Relaxed crystal structures

EuPt2Si2 (I4/mmm), relaxed in r2SCAN:
{"group": "I4/mmm", "cell": {"a": 4.227, "c": 9.963}, "sites": [["Eu", "2a", 0, 0, 0], ["Pt", "4d", 0, 0.5, 0.25], ["Si", "4e", 0, 0, 0.3768]]}

Ru2GeSi (P21), relaxed in r2SCAN:
{"group": "P2_1", "cell": {"a": 9.568, "b": 4.776, "c": 4.783, "beta": 90.04}, "sites": [["Ru", "2a", 0.0677, 0.13, 0.8773], ["Ru", "2a", 0.5611, 0.1124, 0.8791], ["Ru", "2a", 0.3214, 0.3624, 0.6198], ["Ru", "2a", 0.8062, 0.368, 0.6234], ["Ge", "2a", 0.9144, 0.8348, 0.5931], ["Ge", "2a", 0.1717, 0.6592, 0.9105], ["Si", "2a", 0.4226, 0.8254, 0.58], ["Si", "2a", 0.6646, 0.6534, 0.9155]]}

Ru3OsGeSi3 (P21), relaxed in r2SCAN:
{"group": "P2_1", "cell": {"a": 9.494, "b": 4.747, "c": 4.773, "beta": 89.61}, "sites": [["Os", "2a", 0.0656, 0.127, 0.8818], ["Ru", "2a", 0.5635, 0.1205, 0.8778], ["Ru", "2a", 0.3194, 0.3719, 0.6267], ["Ru", "2a", 0.8077, 0.3699, 0.6225], ["Ge", "2a", 0.9133, 0.8405, 0.5886], ["Si", "2a", 0.1729, 0.6645, 0.9171], ["Si", "2a", 0.4217, 0.8333, 0.5837], ["Si", "2a", 0.666, 0.6573, 0.9158]]}

FeRu2OsGeSi3 (P21), relaxed in r2SCAN:
{"group": "P2_1", "cell": {"a": 9.373, "b": 4.709, "c": 4.751, "beta": 89.56}, "sites": [["Os", "2a", 0.0663, 0.127, 0.8776], ["Fe", "2a", 0.5694, 0.1203, 0.8874], ["Ru", "2a", 0.3307, 0.357, 0.6256], ["Ru", "2a", 0.8012, 0.3578, 0.634], ["Ge", "2a", 0.9078, 0.8337, 0.5952], ["Si", "2a", 0.1727, 0.658, 0.9015], ["Si", "2a", 0.4279, 0.8314, 0.6036], ["Si", "2a", 0.6581, 0.6476, 0.9156]]}

Os4GeSi3 (P21), relaxed in r2SCAN:
{"group": "P2_1", "cell": {"a": 9.565, "b": 4.796, "c": 4.81, "beta": 89.46}, "sites": [["Os", "2a", 0.0638, 0.125, 0.8789], ["Os", "2a", 0.5604, 0.1166, 0.8718], ["Os", "2a", 0.3158, 0.38, 0.6319], ["Os", "2a", 0.8063, 0.3756, 0.6266], ["Ge", "2a", 0.9157, 0.8396, 0.5872], ["Si", "2a", 0.1699, 0.6682, 0.9188], ["Si", "2a", 0.4199, 0.8338, 0.5825], ["Si", "2a", 0.6664, 0.6622, 0.9175]]}

FeSiO3 (P21/c), relaxed in r2SCAN:
{"group": "P2_1/c", "cell": {"a": 9.781, "b": 9.029, "c": 5.229, "beta": 108.78}, "sites": [["Fe", "4e", 0.249, 0.6565, 0.2197], ["Fe", "4e", 0.256, 0.0035, 0.2339], ["Si", "4e", 0.0524, 0.339, 0.2977], ["Si", "4e", 0.5521, 0.833, 0.2437], ["O", "4e", 0.8782, 0.3397, 0.1859], ["O", "4e", 0.1317, 0.4976, 0.3391], ["O", "4e", 0.1109, 0.2701, 0.6054], ["O", "4e", 0.3761, 0.8303, 0.1398], ["O", "4e", 0.6291, 0.9829, 0.3833], ["O", "4e", 0.604, 0.7033, 0.4796]]}

Os4GeSi3 (R-3m), relaxed in r2SCAN:
{"group": "R-3m", "cell": {"a": 4.18, "c": 20.567}, "sites": [["Ge", "3a", 0, 0, 0], ["Si", "3b", 0, 0, 0.5], ["Si", "6c", 0, 0, 0.2486], ["Os", "6c", 0, 0, 0.1268], ["Os", "6c", 0, 0, 0.377]]}
